Relaxed structures: P63/mmc AgCoO2(10-10) on Pnnm RuAs2(010)

2 cells of AgCoO2(10-10) on 4 of RuAs2(010), with [1-210] along [100]; the film is strained by −2.2% and −4.9% in the plane and +2.6% along its normal. The learned potential PET-MAD placed the film on the substrate, for up to three pairs of terminations. DFT then relaxed up to 6 Å on each side of the interface, with the rest of the substrate held and the rest of the film rigid, and the same atoms of each slab alone.

The interface (36 Ag, 64 As, 36 Co, 72 O and 32 Ru atoms), relaxed in r2SCAN+rVV10:
240
Lattice="0 5.4274 0 -11.9666 0 0 0 0 60.48" pbc="T T F"
As -11.964 4.524 6.838
As -8.973 4.524 6.838
As -5.981 4.524 6.838
As -2.989 4.524 6.838
Ru -10.47 2.789 7.782
Ru -7.478 2.789 7.782
Ru -4.487 2.789 7.782
Ru -1.495 2.789 7.782
As -11.96 0.959 8.495
As -8.968 0.959 8.495
As -5.976 0.959 8.495
As -2.985 0.959 8.495
As -10.465 3.649 9.963
As -7.473 3.649 9.963
As -4.481 3.649 9.963
As -1.49 3.649 9.963
Ru -11.96 0.01 10.777
Ru -8.969 0.01 10.777
Ru -5.977 0.01 10.777
Ru -2.985 0.01 10.777
As -10.465 1.773 11.606
As -7.473 1.773 11.606
As -4.481 1.773 11.606
As -1.49 1.773 11.606
As -8.975 4.502 13.036
As -5.983 4.502 13.036
As -2.992 4.502 13.036
As 0 4.502 13.036
Ru -10.471 2.714 13.863
Ru -7.479 2.714 13.863
Ru -4.487 2.714 13.863
Ru -1.496 2.714 13.863
As -8.975 0.925 14.69
As -5.983 0.925 14.69
As -2.992 0.925 14.69
As 0 0.925 14.69
As -10.471 3.639 16.132
As -7.479 3.639 16.132
As -4.487 3.639 16.132
As -1.496 3.639 16.132
Ru -8.975 0 16.959
Ru -5.983 0 16.959
Ru -2.992 0 16.959
Ru 0 0 16.959
As -10.471 1.789 17.786
As -7.479 1.789 17.786
As -4.487 1.789 17.786
As -1.496 1.789 17.786
As -8.975 4.502 19.228
As -5.983 4.502 19.228
As -2.992 4.502 19.228
As 0 4.502 19.228
Ru -10.471 2.714 20.055
Ru -7.479 2.714 20.055
Ru -4.487 2.714 20.055
Ru -1.496 2.714 20.055
As -8.975 0.925 20.882
As -5.983 0.925 20.882
As -2.992 0.925 20.882
As 0 0.925 20.882
As -10.471 3.639 22.325
As -7.479 3.639 22.325
As -4.487 3.639 22.325
As -1.496 3.639 22.325
Ru -8.975 0 23.152
Ru -5.983 0 23.152
Ru -2.992 0 23.152
Ru 0 0 23.152
As -10.471 1.789 23.979
As -7.479 1.789 23.979
As -4.487 1.789 23.979
As -1.496 1.789 23.979
As -11.93 4.478 25.399
As -8.976 4.478 25.433
As -6.022 4.477 25.399
As -2.993 4.477 25.378
Ru -4.498 2.725 26.231
Ru -1.488 2.725 26.23
Ru -10.465 2.694 26.273
Ru -7.488 2.694 26.273
As -11.915 0.903 27.045
As -6.038 0.903 27.045
As -2.993 0.957 26.971
As -8.976 0.895 27.104
As -4.492 3.851 28.383
As -1.495 3.852 28.382
As -10.46 3.617 28.589
As -7.495 3.617 28.589
Ru -2.994 0.198 29.212
Ru -5.97 0.044 29.272
Ru -0.018 0.045 29.272
Ru -8.977 5.411 29.273
As -4.659 1.917 29.755
As -1.33 1.917 29.753
As -10.312 1.743 30.376
As -7.642 1.742 30.375
O -5.075 2.393 31.549
O -0.916 2.393 31.547
O -5.239 5.1 31.462
O -0.752 5.1 31.46
Ag -2.995 5.055 31.778
Ag -2.995 2.376 31.941
Co -11.873 1.052 32.402
Co -6.085 1.053 32.405
Co -11.913 3.775 32.42
Co -6.044 3.776 32.423
Ag -8.979 2.434 33.151
Ag -8.979 5.135 33.166
O -11.001 5.118 33.308
O -6.958 5.119 33.31
O -11.023 2.411 33.35
O -6.936 2.412 33.352
O -5.049 1.041 34.072
O -0.945 1.04 34.069
O -5.053 3.764 34.079
O -0.94 3.763 34.076
Ag -2.997 1.011 34.248
Ag -2.997 3.759 34.261
Co -5.98 2.405 34.964
Co -0.014 2.404 34.962
Co -5.992 5.12 34.96
Co -0.002 5.12 34.957
O -11.033 1.05 35.836
O -6.928 1.05 35.837
Ag -8.98 1.053 35.773
O -11.034 3.761 35.837
Ag -8.98 3.764 35.778
O -6.928 3.761 35.839
O -5.04 2.405 36.632
O -0.956 2.404 36.628
O -5.047 5.121 36.622
O -0.949 5.119 36.618
Ag -2.998 2.396 36.692
Ag -2.998 5.111 36.697
Co -0.007 1.048 37.493
Co -5.99 1.05 37.496
Co -5.99 3.764 37.496
Co -0.007 3.762 37.493
O -11.028 2.411 38.371
Ag -8.983 2.393 38.359
O -6.936 2.4 38.372
O -11.028 5.125 38.371
Ag -8.983 5.107 38.359
O -6.936 5.114 38.372
Ag -2.999 1.033 39.163
O -0.953 1.044 39.151
O -5.045 1.057 39.155
Ag -2.999 3.747 39.163
O -5.045 3.771 39.155
O -0.953 3.758 39.151
Co -5.99 2.407 40.032
Co -0.007 2.405 40.029
Co -5.99 5.121 40.032
Co -0.007 5.119 40.029
Ag -8.983 1.036 40.895
O -6.936 1.043 40.908
O -11.028 1.054 40.907
O -11.028 3.768 40.907
Ag -8.983 3.75 40.895
O -6.936 3.757 40.908
O -5.045 2.414 41.691
Ag -2.999 2.39 41.699
O -0.953 2.401 41.687
O -5.045 5.128 41.691
Ag -2.999 5.104 41.699
O -0.953 5.115 41.687
Co -0.007 1.048 42.565
Co -5.99 1.05 42.568
Co -5.99 3.764 42.568
Co -0.007 3.762 42.565
O -11.028 2.411 43.443
Ag -8.983 2.393 43.431
O -6.936 2.4 43.444
O -11.028 5.125 43.443
Ag -8.983 5.107 43.431
O -6.936 5.114 43.444
Ag -2.999 1.033 44.235
O -0.953 1.044 44.223
O -5.045 1.057 44.227
Ag -2.999 3.747 44.235
O -5.045 3.771 44.227
O -0.953 3.758 44.223
Co -5.99 2.407 45.104
Co -0.007 2.405 45.101
Co -5.99 5.121 45.104
Co -0.007 5.119 45.101
Ag -8.983 1.036 45.967
O -6.936 1.043 45.98
O -11.028 1.054 45.979
O -11.028 3.768 45.979
Ag -8.983 3.75 45.967
O -6.936 3.757 45.98
O -5.045 2.414 46.763
Ag -2.999 2.39 46.771
O -0.953 2.401 46.759
O -5.045 5.128 46.763
Ag -2.999 5.104 46.771
O -0.953 5.115 46.759
Co -0.007 1.048 47.637
Co -5.99 1.05 47.64
Co -5.99 3.764 47.64
Co -0.007 3.762 47.637
O -11.031 2.405 48.514
Ag -8.981 2.4 48.523
O -6.932 2.407 48.515
O -11.031 5.119 48.514
Ag -8.981 5.114 48.523
O -6.932 5.121 48.515
O -5.04 1.05 49.285
Ag -2.998 1.042 49.324
O -0.958 1.049 49.281
O -5.04 3.764 49.285
Ag -2.998 3.756 49.324
O -0.958 3.762 49.281
Co -5.97 2.406 50.159
Co -0.029 2.405 50.155
Co -5.97 5.12 50.159
Co -0.029 5.119 50.155
O -11.049 1.049 51.011
O -6.916 1.05 51.013
O -11.049 3.762 51.011
O -6.916 3.764 51.013
Ag -8.983 1.045 51.073
Ag -8.983 3.759 51.073
O -5.042 2.405 51.836
O -0.957 2.404 51.833
O -5.042 5.119 51.836
O -0.957 5.118 51.833
Ag -3 2.4 51.897
Ag -3 5.114 51.897
Co -11.878 1.047 52.665
Co -6.086 1.048 52.669
Co -11.878 3.76 52.665
Co -6.086 3.761 52.669
O -11.048 2.403 53.536
O -6.913 2.404 53.542
O -11.048 5.116 53.536
O -6.913 5.117 53.542
Ag -8.98 2.405 53.641
Ag -8.98 5.119 53.641

The strained slab of P63/mmc AgCoO2(10-10) alone (36 Ag, 36 Co and 72 O atoms), relaxed in r2SCAN+rVV10:
144
Lattice="0 5.4274 0 -11.9666 0 0 0 0 35.84" pbc="T T F"
Ag -2.999 2.428 6.805
Ag -2.999 5.142 6.804
O -5.059 2.429 6.982
O -0.938 2.428 6.979
O -5.06 5.142 6.982
O -0.938 5.141 6.979
Co -5.899 1.072 7.84
Co -0.098 1.071 7.837
Co -5.899 3.785 7.84
Co -0.098 3.785 7.837
Ag -8.982 2.427 8.605
Ag -8.982 5.141 8.605
O -11.025 2.428 8.65
O -6.939 2.428 8.653
O -11.025 5.141 8.65
O -6.938 5.142 8.653
Ag -2.999 1.07 9.35
Ag -2.999 3.784 9.35
O -5.065 1.071 9.479
O -0.933 1.071 9.476
O -5.065 3.786 9.479
O -0.933 3.785 9.476
Co -11.955 2.428 10.328
Co -6.009 2.429 10.331
Co -11.955 5.142 10.328
Co -6.01 5.142 10.331
O -11.023 1.071 11.203
Ag -8.982 1.068 11.168
O -6.942 1.072 11.205
O -11.023 3.785 11.203
Ag -8.982 3.782 11.168
O -6.942 3.785 11.205
Ag -3 2.425 11.943
Ag -2.999 5.138 11.943
O -5.051 2.429 11.973
O -0.949 2.428 11.97
O -5.05 5.143 11.973
O -0.949 5.142 11.969
Co -5.991 1.073 12.85
Co -0.008 1.071 12.847
Co -5.991 3.787 12.85
Co -0.008 3.785 12.847
O -11.03 2.434 13.725
Ag -8.984 2.416 13.713
O -6.938 2.423 13.726
O -11.03 5.148 13.725
Ag -8.984 5.13 13.713
O -6.938 5.137 13.726
O -5.047 1.08 14.509
Ag -3.001 1.056 14.517
O -0.955 1.067 14.505
O -5.047 3.794 14.509
Ag -3.001 3.77 14.517
O -0.955 3.781 14.505
Co -5.991 2.43 15.386
Co -0.008 2.428 15.383
Co -5.991 5.144 15.386
Co -0.008 5.142 15.383
Ag -8.984 1.059 16.249
Ag -8.984 3.773 16.249
O -11.03 1.077 16.261
O -6.938 1.066 16.262
O -11.03 3.791 16.261
O -6.938 3.78 16.262
O -5.047 2.437 17.045
O -0.955 2.424 17.041
O -0.955 5.138 17.041
O -5.047 5.151 17.045
Ag -3.001 2.413 17.053
Ag -3.001 5.127 17.053
Co -5.991 1.073 17.922
Co -0.008 1.071 17.919
Co -5.991 3.787 17.922
Co -0.008 3.785 17.919
O -11.03 2.434 18.797
Ag -8.984 2.416 18.785
O -6.938 2.423 18.798
O -11.03 5.148 18.797
Ag -8.984 5.13 18.785
O -6.938 5.137 18.798
O -5.047 1.08 19.581
Ag -3.001 1.056 19.589
O -0.955 1.067 19.577
O -5.047 3.794 19.581
Ag -3.001 3.77 19.589
O -0.955 3.781 19.577
Co -5.991 2.43 20.458
Co -0.008 2.428 20.455
Co -5.991 5.144 20.458
Co -0.008 5.142 20.455
O -11.03 1.077 21.333
Ag -8.984 1.059 21.321
O -6.938 1.066 21.334
O -11.03 3.791 21.333
Ag -8.984 3.773 21.321
O -6.938 3.78 21.334
O -5.047 2.437 22.117
Ag -3.001 2.413 22.125
O -0.955 2.424 22.113
Ag -3.001 5.127 22.125
O -0.955 5.138 22.113
O -5.047 5.151 22.117
Co -5.991 1.073 22.994
Co -0.008 1.071 22.991
Co -5.991 3.787 22.994
Co -0.008 3.785 22.991
O -11.033 2.428 23.868
Ag -8.983 2.423 23.877
O -6.934 2.43 23.869
O -11.033 5.142 23.868
Ag -8.983 5.137 23.877
O -6.934 5.144 23.869
O -5.041 1.073 24.639
O -0.96 1.071 24.635
O -5.041 3.787 24.639
O -0.96 3.785 24.635
Ag -3 1.065 24.678
Ag -3 3.779 24.678
Co -5.972 2.429 25.513
Co -0.031 2.428 25.509
Co -5.972 5.143 25.513
Co -0.031 5.141 25.509
O -11.051 1.071 26.365
Ag -8.985 1.068 26.427
O -6.918 1.073 26.367
O -11.051 3.785 26.365
Ag -8.985 3.782 26.427
O -6.918 3.787 26.367
O -5.044 2.428 27.19
O -0.958 2.427 27.187
O -5.044 5.142 27.19
O -0.958 5.141 27.187
Ag -3.001 2.423 27.251
Ag -3.001 5.137 27.251
Co -11.88 1.07 28.019
Co -6.088 1.071 28.023
Co -11.88 3.783 28.019
Co -6.088 3.784 28.023
O -11.05 2.425 28.89
O -6.915 2.427 28.896
O -11.05 5.139 28.89
O -6.915 5.14 28.896
Ag -8.982 2.428 28.995
Ag -8.982 5.141 28.995
